Relaxed structures from a DFT study of MeSO3H adsorbed on β-Si3N4(0001) with 6.0 NH2 and 6.0 NH per nm²

They can include metastable forms and reference structures, such as a clean host or a free molecule. Learned potentials proposed many of the starting structures, and made any amorphous part.

A slab (CH49N69O3SSi45), relaxed in r2SCAN+rVV10 with the first 60 atoms held:
168
Lattice="13.1581 0 0 -6.5791 11.3953 0 0 0 30" pbc="T T F"
H 10.907 0.976 5
H 6.859 1.361 5
H 1.971 1.461 5
H 4.328 4.775 5
H 0.28 5.159 5
H 8.55 5.26 5
H -2.251 8.573 5
H 6.859 8.957 5
H 1.971 9.058 5
H 4.546 1.866 5.36
H -0.657 2.727 5.36
H 9.268 3.005 5.359
H -2.033 5.664 5.36
H 5.922 6.525 5.36
H 2.689 6.803 5.359
H 4.546 9.463 5.36
H -0.657 10.323 5.36
H -3.89 10.602 5.359
N 8.772 0 6.197
Si 10.487 0.212 6.197
Si 7.731 1.379 6.197
Si 1.52 2.207 6.197
N -0.203 2.392 6.197
N 4.609 2.426 6.197
N 8.752 2.779 6.197
N 2.193 3.798 6.197
Si 3.908 4.011 6.197
Si 1.152 5.177 6.197
Si 8.099 6.006 6.197
N -1.97 6.225 6.197
N 6.376 6.191 6.197
N 2.173 6.577 6.197
N -4.386 7.597 6.197
Si -2.672 7.809 6.197
Si 7.731 8.975 6.197
Si 1.52 9.804 6.197
N -0.203 9.989 6.197
N 4.609 10.023 6.197
N -4.406 10.375 6.197
N 4.386 0 7.649
N 10.985 1.02 7.649
N 1.97 1.372 7.649
N 6.782 1.406 7.649
Si 5.059 1.591 7.649
Si -1.152 2.42 7.649
Si 9.251 3.586 7.649
N -2.193 3.799 7.649
N 4.406 4.818 7.649
N 0.203 5.205 7.649
N 8.549 5.171 7.649
Si -1.52 5.389 7.649
Si 5.427 6.218 7.649
Si 2.672 7.384 7.649
N 4.386 7.597 7.649
N -2.173 8.617 7.649
N 1.97 8.969 7.649
N 6.782 9.003 7.649
Si 5.059 9.188 7.649
Si -1.152 10.017 7.649
Si -3.908 11.183 7.649
N 8.773 0 9.132
Si 10.494 0.201 9.103
Si 7.738 1.39 9.102
Si 1.506 2.208 9.102
N -0.22 2.392 9.096
N 4.617 2.413 9.094
N 8.76 2.792 9.095
N 2.192 3.798 9.129
Si 3.913 3.998 9.101
Si 1.158 5.188 9.103
Si 8.085 6.007 9.102
N -1.963 6.212 9.094
N 6.36 6.192 9.095
N 2.181 6.59 9.094
N -4.386 7.598 9.132
Si -2.665 7.797 9.102
Si 7.738 8.988 9.101
Si 1.506 9.805 9.101
N -0.219 9.989 9.095
N 4.617 10.01 9.095
N -4.399 10.39 9.096
N 4.386 0.001 10.648
N 10.992 1.002 10.558
N 1.951 1.378 10.558
N 6.795 1.419 10.556
Si 5.076 1.588 10.556
Si -1.162 2.41 10.559
Si 9.246 3.602 10.557
N -2.194 3.798 10.649
N 4.412 4.8 10.553
N 0.214 5.219 10.557
N 8.532 5.175 10.556
Si -1.505 5.385 10.555
Si 5.416 6.204 10.556
Si 2.667 7.398 10.556
N -2.168 8.6 10.557
N 1.954 8.973 10.556
N 6.794 9.017 10.557
Si 5.074 9.183 10.556
Si -1.164 10.007 10.555
Si -3.912 11.201 10.557
N 4.387 7.596 10.654
N -0.157 2.423 11.942
N 4.566 2.455 11.938
N 8.752 2.725 11.939
N 6.427 6.217 11.934
N -2.02 6.25 11.936
N 2.176 6.521 11.936
N -0.159 10.02 11.937
N 4.56 10.049 11.939
N -4.402 10.322 11.939
Si 10.475 0.23 12.021
Si 7.722 1.362 12.021
Si 1.539 2.213 12.022
Si 3.897 4.025 12.017
Si 1.14 5.162 12.024
Si 8.12 6.008 12.02
Si -2.679 7.824 12.02
Si 7.728 8.96 12.015
Si 1.534 9.807 12.016
N 2.194 3.802 12.176
N -4.384 7.598 12.186
N 2.193 11.394 12.185
H 4.15 1.824 12.622
H 9.507 2.683 12.622
H -0.49 3.103 12.626
H -2.429 5.617 12.622
H 2.935 6.466 12.614
H 6.076 6.873 12.629
H 4.128 9.419 12.612
H -3.645 10.278 12.62
H -0.498 10.699 12.618
N 10.914 1.127 13.429
N 6.723 1.288 13.428
N 2.106 1.386 13.429
N 4.348 4.928 13.416
N 0.147 5.099 13.435
N 8.675 5.177 13.429
N -2.238 8.724 13.429
N 6.727 8.91 13.435
N 2.074 8.953 13.427
H -0.526 5.846 13.534
H 1.708 8.011 13.51
H 6.085 9.687 13.532
H 1.795 0.437 13.573
H 11.888 1.353 13.567
H 6.051 2.029 13.57
H 8.37 4.226 13.573
H 5.335 5.056 13.584
H -1.257 8.929 13.56
H 10.472 0.823 14.285
H 7.208 1.053 14.282
H 2.057 1.93 14.279
H 3.832 4.72 14.26
H 0.685 4.999 14.287
H 8.652 5.715 14.283
H -2.656 8.385 14.285
H 7.274 8.789 14.279
H 1.912 9.458 14.29
H 4.091 7.918 14.47
H 5.114 6.795 15.417
C 4.426 7.635 15.469
O 2.453 5.953 15.77
H 4.87 8.488 15.977
S 2.986 7.144 16.353
O 2.148 8.284 16.591
O 3.598 6.7 17.775
H 3.409 7.409 18.404

A slab (CH49N69O3SSi45), relaxed in r2SCAN+rVV10 with the first 60 atoms held:
168
Lattice="13.1581 0 0 -6.5791 11.3953 0 0 0 30" pbc="T T F"
H 10.907 0.976 5
H 6.859 1.361 5
H 1.971 1.461 5
H 4.328 4.775 5
H 0.28 5.159 5
H 8.55 5.26 5
H -2.251 8.573 5
H 6.859 8.957 5
H 1.971 9.058 5
H 4.546 1.866 5.36
H -0.657 2.727 5.36
H 9.268 3.005 5.359
H -2.033 5.664 5.36
H 5.922 6.525 5.36
H 2.689 6.803 5.359
H 4.546 9.463 5.36
H -0.657 10.323 5.36
H -3.89 10.602 5.359
N 8.772 0 6.197
Si 10.487 0.212 6.197
Si 7.731 1.379 6.197
Si 1.52 2.207 6.197
N -0.203 2.392 6.197
N 4.609 2.426 6.197
N 8.752 2.779 6.197
N 2.193 3.798 6.197
Si 3.908 4.011 6.197
Si 1.152 5.177 6.197
Si 8.099 6.006 6.197
N -1.97 6.225 6.197
N 6.376 6.191 6.197
N 2.173 6.577 6.197
N -4.386 7.597 6.197
Si -2.672 7.809 6.197
Si 7.731 8.975 6.197
Si 1.52 9.804 6.197
N -0.203 9.989 6.197
N 4.609 10.023 6.197
N -4.406 10.375 6.197
N 4.386 0 7.649
N 10.985 1.02 7.649
N 1.97 1.372 7.649
N 6.782 1.406 7.649
Si 5.059 1.591 7.649
Si -1.152 2.42 7.649
Si 9.251 3.586 7.649
N -2.193 3.799 7.649
N 4.406 4.818 7.649
N 0.203 5.205 7.649
N 8.549 5.171 7.649
Si -1.52 5.389 7.649
Si 5.427 6.218 7.649
Si 2.672 7.384 7.649
N 4.386 7.597 7.649
N -2.173 8.617 7.649
N 1.97 8.969 7.649
N 6.782 9.003 7.649
Si 5.059 9.188 7.649
Si -1.152 10.017 7.649
Si -3.908 11.183 7.649
N 8.772 0.001 9.132
Si 10.493 0.201 9.102
Si 7.738 1.391 9.102
Si 1.506 2.208 9.101
N -0.219 2.392 9.095
N 4.617 2.413 9.096
N 8.759 2.793 9.096
N 2.193 3.799 9.132
Si 3.914 3.999 9.103
Si 1.159 5.189 9.102
Si 8.085 6.006 9.103
N -1.962 6.211 9.094
N 6.359 6.19 9.096
N 2.181 6.59 9.095
N -4.386 7.597 9.129
Si -2.665 7.796 9.101
Si 7.737 8.986 9.103
Si 1.506 9.805 9.102
N -0.219 9.99 9.095
N 4.616 10.01 9.095
N -4.399 10.389 9.094
N 10.99 1.003 10.557
N 1.953 1.376 10.556
N 6.794 1.42 10.558
Si 5.074 1.586 10.556
Si -1.165 2.41 10.555
Si 9.245 3.604 10.557
N -2.194 3.799 10.648
N 4.413 4.801 10.558
N 0.216 5.217 10.556
N 8.53 5.176 10.558
Si -1.504 5.386 10.556
Si 5.417 6.208 10.559
Si 2.667 7.4 10.557
N 4.385 7.597 10.649
N -2.167 8.598 10.553
N 1.953 8.974 10.556
N 6.793 9.017 10.557
Si 5.074 9.184 10.556
Si -1.163 10.003 10.556
Si -3.912 11.197 10.555
N 4.387 -0.001 10.653
N -0.159 2.423 11.936
N 4.56 2.452 11.94
N 8.754 2.726 11.94
N 6.422 6.221 11.942
N -2.013 6.253 11.938
N 2.172 6.523 11.939
N -0.153 10.015 11.935
N 4.56 10.049 11.936
N -4.402 10.319 11.935
Si 10.479 0.228 12.021
Si 7.726 1.362 12.017
Si 1.534 2.21 12.016
Si 3.896 4.027 12.021
Si 1.143 5.16 12.021
Si 8.117 6.011 12.021
Si -2.683 7.823 12.016
Si 7.719 8.96 12.023
Si 1.541 9.806 12.02
N 8.774 0.001 12.187
N 2.193 3.797 12.184
N -4.385 7.6 12.176
H 4.131 1.821 12.615
H 9.512 2.68 12.621
H -0.499 3.1 12.619
H -2.431 5.622 12.622
H 2.928 6.48 12.621
H 6.088 6.9 12.626
H 4.152 9.415 12.623
H -3.641 10.263 12.61
H -0.501 10.675 12.627
N 10.919 1.128 13.429
N 6.724 1.307 13.435
N 2.073 1.355 13.425
N 4.335 4.926 13.429
N 0.144 5.087 13.428
N 8.684 5.185 13.429
N -2.233 8.726 13.416
N 6.729 8.899 13.436
N 2.097 8.976 13.428
H 1.704 0.415 13.508
H 6.081 2.082 13.536
H 6.056 9.646 13.541
H 11.9 1.331 13.562
H 8.372 4.236 13.573
H 5.31 5.148 13.567
H -0.528 5.827 13.57
H 1.793 8.024 13.573
H -1.247 8.866 13.58
H 10.498 0.793 14.285
H 7.266 1.179 14.281
H 1.914 1.858 14.29
H 3.893 4.619 14.285
H 0.628 4.851 14.282
H 8.628 5.729 14.279
H -2.748 8.516 14.259
H 7.266 8.787 14.288
H 2.079 9.514 14.282
H 4.027 0.261 14.51
H -1.488 10.576 15.463
C -2.218 11.38 15.511
O -4.088 9.566 15.862
H 4.757 0.855 16.032
S -3.645 10.832 16.382
O 2.024 0.526 16.519
O -3.054 10.551 17.851
H -2.978 9.593 17.957

A slab (CH49N69O3SSi45), relaxed in r2SCAN+rVV10 with the first 60 atoms held:
168
Lattice="13.1581 0 0 -6.5791 11.3953 0 0 0 30" pbc="T T F"
H 10.907 0.976 5
H 6.859 1.361 5
H 1.971 1.461 5
H 4.328 4.775 5
H 0.28 5.159 5
H 8.55 5.26 5
H -2.251 8.573 5
H 6.859 8.957 5
H 1.971 9.058 5
H 4.546 1.866 5.36
H -0.657 2.727 5.36
H 9.268 3.005 5.359
H -2.033 5.664 5.36
H 5.922 6.525 5.36
H 2.689 6.803 5.359
H 4.546 9.463 5.36
H -0.657 10.323 5.36
H -3.89 10.602 5.359
N 8.772 0 6.197
Si 10.487 0.212 6.197
Si 7.731 1.379 6.197
Si 1.52 2.207 6.197
N -0.203 2.392 6.197
N 4.609 2.426 6.197
N 8.752 2.779 6.197
N 2.193 3.798 6.197
Si 3.908 4.011 6.197
Si 1.152 5.177 6.197
Si 8.099 6.006 6.197
N -1.97 6.225 6.197
N 6.376 6.191 6.197
N 2.173 6.577 6.197
N -4.386 7.597 6.197
Si -2.672 7.809 6.197
Si 7.731 8.975 6.197
Si 1.52 9.804 6.197
N -0.203 9.989 6.197
N 4.609 10.023 6.197
N -4.406 10.375 6.197
N 4.386 0 7.649
N 10.985 1.02 7.649
N 1.97 1.372 7.649
N 6.782 1.406 7.649
Si 5.059 1.591 7.649
Si -1.152 2.42 7.649
Si 9.251 3.586 7.649
N -2.193 3.799 7.649
N 4.406 4.818 7.649
N 0.203 5.205 7.649
N 8.549 5.171 7.649
Si -1.52 5.389 7.649
Si 5.427 6.218 7.649
Si 2.672 7.384 7.649
N 4.386 7.597 7.649
N -2.173 8.617 7.649
N 1.97 8.969 7.649
N 6.782 9.003 7.649
Si 5.059 9.188 7.649
Si -1.152 10.017 7.649
Si -3.908 11.183 7.649
N 8.772 0.001 9.131
Si 10.493 0.201 9.102
Si 7.737 1.39 9.103
Si 1.506 2.208 9.103
N -0.22 2.392 9.096
N 4.618 2.413 9.096
N 8.76 2.792 9.095
N 2.193 3.799 9.13
Si 3.914 3.998 9.103
Si 1.159 5.188 9.101
Si 8.085 6.006 9.101
N -1.964 6.211 9.095
N 6.36 6.189 9.095
N 2.18 6.59 9.094
N -4.386 7.596 9.132
Si -2.665 7.797 9.102
Si 7.738 8.987 9.102
Si 1.506 9.805 9.102
N -0.219 9.989 9.095
N 4.618 10.011 9.095
N -4.398 10.389 9.094
N 4.387 0 10.648
N 10.989 1.004 10.558
N 1.952 1.376 10.557
N 6.795 1.422 10.558
Si 5.074 1.588 10.559
Si -1.162 2.409 10.559
Si 9.246 3.6 10.557
N 4.411 4.799 10.558
N 0.214 5.22 10.555
N 8.53 5.173 10.557
Si -1.504 5.386 10.555
Si 5.414 6.205 10.556
Si 2.669 7.4 10.554
N 4.387 7.596 10.645
N -2.168 8.599 10.556
N 1.952 8.973 10.555
N 6.795 9.016 10.556
Si 5.076 9.183 10.555
Si -1.163 10.005 10.556
Si -3.911 11.199 10.555
N -2.194 3.799 10.655
N -0.158 2.417 11.94
N 4.56 2.451 11.942
N 8.755 2.723 11.941
N 6.419 6.221 11.939
N -2.023 6.253 11.935
N 2.18 6.523 11.934
N -0.157 10.014 11.938
N 4.562 10.045 11.936
N -4.401 10.318 11.934
Si 10.478 0.223 12.018
Si 7.723 1.359 12.021
Si 1.539 2.204 12.026
Si 3.894 4.024 12.022
Si 1.148 5.162 12.015
Si 8.112 6.011 12.014
Si -2.684 7.827 12.019
Si 7.722 8.962 12.019
Si 1.538 9.803 12.019
N 2.189 3.798 12.177
N 8.77 7.597 12.185
N 2.193 11.393 12.181
H 4.133 1.823 12.624
H 9.515 2.668 12.618
H -0.501 3.07 12.642
H -2.442 5.624 12.617
H 2.937 6.474 12.615
H 6.079 6.9 12.62
H 4.146 9.412 12.619
H -3.649 10.282 12.622
H -0.497 10.691 12.62
N 10.916 1.106 13.443
N 6.724 1.289 13.428
N 2.101 1.372 13.43
N 4.326 4.929 13.429
N 0.151 5.138 13.432
N 8.66 5.17 13.432
N -2.24 8.722 13.428
N 6.723 8.895 13.429
N 2.1 8.973 13.426
H 1.78 0.418 13.522
H 8.315 4.223 13.53
H -0.458 5.942 13.525
H 11.9 1.288 13.593
H 6.04 2.019 13.566
H 5.304 5.136 13.571
H 1.8 8.018 13.559
H -1.263 8.933 13.566
H 6.06 9.647 13.557
H 10.52 0.69 14.277
H 7.202 1.052 14.284
H 1.895 1.88 14.282
H 3.885 4.61 14.281
H 0.68 5.003 14.287
H 8.495 5.702 14.278
H -2.683 8.419 14.283
H 7.229 8.708 14.283
H 2.038 9.504 14.283
H -1.843 4.217 14.476
H 10.32 2.998 15.314
C -2.18 3.853 15.447
O -0.161 2.21 15.613
H -2.651 4.651 16.017
S -0.729 3.332 16.291
O 0.081 4.471 16.621
O -1.325 2.758 17.673
H -1.16 3.421 18.356

A slab (CH49N69O3SSi45), relaxed in r2SCAN+rVV10 with the first 60 atoms held:
168
Lattice="13.1581 0 0 -6.5791 11.3953 0 0 0 30" pbc="T T F"
H 10.907 0.976 5
H 6.859 1.361 5
H 1.971 1.461 5
H 4.328 4.775 5
H 0.28 5.159 5
H 8.55 5.26 5
H -2.251 8.573 5
H 6.859 8.957 5
H 1.971 9.058 5
H 4.546 1.866 5.36
H -0.657 2.727 5.36
H 9.268 3.005 5.359
H -2.033 5.664 5.36
H 5.922 6.525 5.36
H 2.689 6.803 5.359
H 4.546 9.463 5.36
H -0.657 10.323 5.36
H -3.89 10.602 5.359
N 8.772 0 6.197
Si 10.487 0.212 6.197
Si 7.731 1.379 6.197
Si 1.52 2.207 6.197
N -0.203 2.392 6.197
N 4.609 2.426 6.197
N 8.752 2.779 6.197
N 2.193 3.798 6.197
Si 3.908 4.011 6.197
Si 1.152 5.177 6.197
Si 8.099 6.006 6.197
N -1.97 6.225 6.197
N 6.376 6.191 6.197
N 2.173 6.577 6.197
N -4.386 7.597 6.197
Si -2.672 7.809 6.197
Si 7.731 8.975 6.197
Si 1.52 9.804 6.197
N -0.203 9.989 6.197
N 4.609 10.023 6.197
N -4.406 10.375 6.197
N 4.386 0 7.649
N 10.985 1.02 7.649
N 1.97 1.372 7.649
N 6.782 1.406 7.649
Si 5.059 1.591 7.649
Si -1.152 2.42 7.649
Si 9.251 3.586 7.649
N -2.193 3.799 7.649
N 4.406 4.818 7.649
N 0.203 5.205 7.649
N 8.549 5.171 7.649
Si -1.52 5.389 7.649
Si 5.427 6.218 7.649
Si 2.672 7.384 7.649
N 4.386 7.597 7.649
N -2.173 8.617 7.649
N 1.97 8.969 7.649
N 6.782 9.003 7.649
Si 5.059 9.188 7.649
Si -1.152 10.017 7.649
Si -3.908 11.183 7.649
N 8.772 0.001 9.132
Si 10.493 0.201 9.101
Si 7.737 1.39 9.103
Si 1.507 2.208 9.103
N -0.219 2.392 9.094
N 4.618 2.413 9.096
N 8.76 2.792 9.095
N 2.193 3.798 9.129
Si 3.914 3.998 9.103
Si 1.16 5.189 9.101
Si 8.084 6.006 9.102
N -1.963 6.211 9.095
N 6.36 6.189 9.096
N 2.181 6.591 9.094
N -4.387 7.596 9.132
Si -2.665 7.797 9.102
Si 7.738 8.987 9.102
Si 1.506 9.805 9.102
N -0.219 9.989 9.095
N 4.617 10.01 9.095
N -4.398 10.388 9.095
N 4.386 0 10.649
N 10.989 1.004 10.556
N 1.952 1.375 10.557
N 6.794 1.421 10.558
Si 5.073 1.588 10.559
Si -1.162 2.409 10.555
Si 9.247 3.602 10.556
N 4.411 4.799 10.558
N 0.216 5.22 10.553
N 8.531 5.174 10.558
Si -1.502 5.387 10.556
Si 5.414 6.205 10.557
Si 2.666 7.4 10.556
N 4.386 7.596 10.648
N -2.169 8.6 10.556
N 1.953 8.974 10.556
N 6.794 9.016 10.557
Si 5.074 9.182 10.555
Si -1.163 10.005 10.557
Si -3.912 11.198 10.556
N -2.193 3.8 10.653
N -0.157 2.424 11.935
N 4.559 2.451 11.942
N 8.754 2.724 11.94
N 6.42 6.219 11.94
N -2.019 6.255 11.935
N 2.171 6.526 11.938
N -0.157 10.015 11.939
N 4.56 10.046 11.936
N -4.404 10.32 11.936
Si 10.477 0.224 12.016
Si 7.722 1.361 12.021
Si 1.538 2.206 12.023
Si 3.893 4.024 12.021
Si 1.145 5.161 12.016
Si 8.115 6.01 12.016
Si -2.684 7.827 12.02
Si 7.721 8.962 12.021
Si 1.538 9.805 12.021
N 8.773 0.001 12.184
N 2.189 3.798 12.176
N 8.77 7.598 12.187
H 4.138 1.822 12.626
H 9.515 2.667 12.614
H -0.489 3.111 12.61
H -2.416 5.624 12.627
H 2.925 6.479 12.622
H 6.08 6.898 12.621
H 4.144 9.413 12.619
H -3.651 10.283 12.623
H -0.497 10.691 12.621
N 10.947 1.118 13.426
N 6.724 1.291 13.429
N 2.086 1.379 13.437
N 4.326 4.928 13.429
N 0.138 5.099 13.415
N 8.663 5.17 13.435
N -2.243 8.723 13.429
N 6.721 8.893 13.429
N 2.102 8.976 13.428
H 1.776 0.423 13.54
H 11.946 1.268 13.509
H 8.314 4.225 13.536
H 6.044 2.025 13.567
H 5.304 5.133 13.573
H -0.476 5.884 13.58
H 1.797 8.024 13.57
H -1.267 8.937 13.573
H 6.055 9.64 13.562
H 10.592 0.728 14.291
H 7.21 1.062 14.285
H 1.911 1.899 14.289
H 3.883 4.607 14.279
H 0.577 4.758 14.259
H 8.502 5.703 14.281
H -2.7 8.439 14.283
H 7.222 8.696 14.285
H 2.064 9.514 14.282
H 10.904 3.35 14.505
H -1.849 4.819 15.446
C -2.182 3.786 15.503
O 0.324 3.073 15.86
H 10.025 3.7 16.024
S -0.994 2.83 16.381
O 11.673 1.499 16.529
O -1.046 3.494 17.846
H -0.256 4.042 17.946

A slab (CH49N69O3SSi45), relaxed in r2SCAN+rVV10 with the first 60 atoms held:
168
Lattice="13.1581 0 0 -6.5791 11.3953 0 0 0 30" pbc="T T F"
H 10.907 0.976 5
H 6.859 1.361 5
H 1.971 1.461 5
H 4.328 4.775 5
H 0.28 5.159 5
H 8.55 5.26 5
H -2.251 8.573 5
H 6.859 8.957 5
H 1.971 9.058 5
H 4.546 1.866 5.36
H -0.657 2.727 5.36
H 9.268 3.005 5.359
H -2.033 5.664 5.36
H 5.922 6.525 5.36
H 2.689 6.803 5.359
H 4.546 9.463 5.36
H -0.657 10.323 5.36
H -3.89 10.602 5.359
N 8.772 0 6.197
Si 10.487 0.212 6.197
Si 7.731 1.379 6.197
Si 1.52 2.207 6.197
N -0.203 2.392 6.197
N 4.609 2.426 6.197
N 8.752 2.779 6.197
N 2.193 3.798 6.197
Si 3.908 4.011 6.197
Si 1.152 5.177 6.197
Si 8.099 6.006 6.197
N -1.97 6.225 6.197
N 6.376 6.191 6.197
N 2.173 6.577 6.197
N -4.386 7.597 6.197
Si -2.672 7.809 6.197
Si 7.731 8.975 6.197
Si 1.52 9.804 6.197
N -0.203 9.989 6.197
N 4.609 10.023 6.197
N -4.406 10.375 6.197
N 4.386 0 7.649
N 10.985 1.02 7.649
N 1.97 1.372 7.649
N 6.782 1.406 7.649
Si 5.059 1.591 7.649
Si -1.152 2.42 7.649
Si 9.251 3.586 7.649
N -2.193 3.799 7.649
N 4.406 4.818 7.649
N 0.203 5.205 7.649
N 8.549 5.171 7.649
Si -1.52 5.389 7.649
Si 5.427 6.218 7.649
Si 2.672 7.384 7.649
N 4.386 7.597 7.649
N -2.173 8.617 7.649
N 1.97 8.969 7.649
N 6.782 9.003 7.649
Si 5.059 9.188 7.649
Si -1.152 10.017 7.649
Si -3.908 11.183 7.649
N 8.772 0.002 9.121
Si 10.491 0.199 9.101
Si 7.736 1.39 9.11
Si 1.504 2.211 9.086
N -0.218 2.39 9.095
N 4.612 2.409 9.104
N 8.758 2.794 9.091
N 2.193 3.797 9.135
Si 3.917 3.999 9.105
Si 1.161 5.193 9.102
Si 8.084 6.01 9.1
N -1.959 6.215 9.091
N 6.357 6.191 9.096
N 2.184 6.592 9.098
N 8.769 7.6 9.121
Si -2.667 7.799 9.105
Si 7.734 8.986 9.103
Si 1.508 9.807 9.102
N -0.218 9.985 9.098
N 4.618 10.011 9.095
N -4.4 10.39 9.095
N 1.949 1.369 10.549
Si -1.18 2.408 10.547
Si 9.244 3.613 10.546
Si -1.501 5.386 10.548
Si -3.894 11.19 10.545
N 10.993 0.999 10.554
N 6.801 1.417 10.568
Si 5.087 1.579 10.563
N -2.191 3.801 10.632
N 4.4 4.806 10.562
N 0.222 5.218 10.559
N 8.535 5.187 10.55
Si 5.415 6.209 10.56
Si 2.671 7.411 10.558
N -2.18 8.595 10.562
N 1.956 8.98 10.556
N 6.798 9.037 10.562
Si 5.074 9.194 10.563
Si -1.161 9.989 10.561
N -2.187 11.386 10.643
N 4.39 7.603 10.652
Si 1.52 2.278 11.934
N -0.168 2.436 11.938
N 4.526 2.437 11.93
N 8.751 2.75 11.92
N -2.003 6.24 11.929
N 6.424 6.218 11.939
N 2.18 6.538 11.944
N -0.159 9.997 11.94
N 4.564 10.062 11.945
Si 10.46 0.235 12.022
Si 3.912 4.025 12.032
Si 1.14 5.192 12.028
Si 8.122 6.012 12.021
Si -2.671 7.804 12.043
Si 7.725 8.958 12.025
Si 1.535 9.811 12.025
N -4.384 10.339 11.964
Si 7.736 1.387 12.052
N 8.762 0.002 12.15
N 2.194 3.815 12.193
N -4.384 7.606 12.157
H 9.471 2.753 12.638
H -0.495 3.149 12.592
H -2.397 5.613 12.629
H 2.919 6.516 12.644
H 6.086 6.885 12.632
H 4.143 9.433 12.63
H -3.579 10.205 12.58
H -0.598 10.435 12.743
H 4.619 1.923 12.801
H 1.776 0.264 13.121
N 10.867 1.147 13.424
N 1.834 1.267 13.421
N 0.148 5.097 13.438
N 8.691 5.2 13.429
N 6.736 8.908 13.434
N 2.094 8.999 13.442
N 6.931 1.518 13.542
N 4.361 4.888 13.451
N -2.226 8.568 13.488
H 6.039 9.631 13.541
H 11.821 1.389 13.624
H 8.365 4.267 13.633
H 5.338 5.121 13.555
H -0.524 5.839 13.584
H 1.751 8.063 13.6
H 6.357 2.322 13.737
H -1.292 8.86 13.72
H 2.751 1.379 13.916
H 6.606 0.726 14.083
H 1.112 1.431 14.116
H -2.885 8.913 14.17
H 10.325 0.956 14.254
H 3.99 4.495 14.307
H 0.665 4.91 14.287
H 8.743 5.772 14.261
H 7.253 8.769 14.293
H 1.996 9.558 14.28
O 4.144 1.41 14.861
O -1.056 10.802 15.083
O -3.498 10.654 15.269
S 4.281 0.066 15.471
C 4.409 0.361 17.216
H 5.283 0.983 17.394
H 3.505 0.863 17.552
H -2.062 10.794 17.713
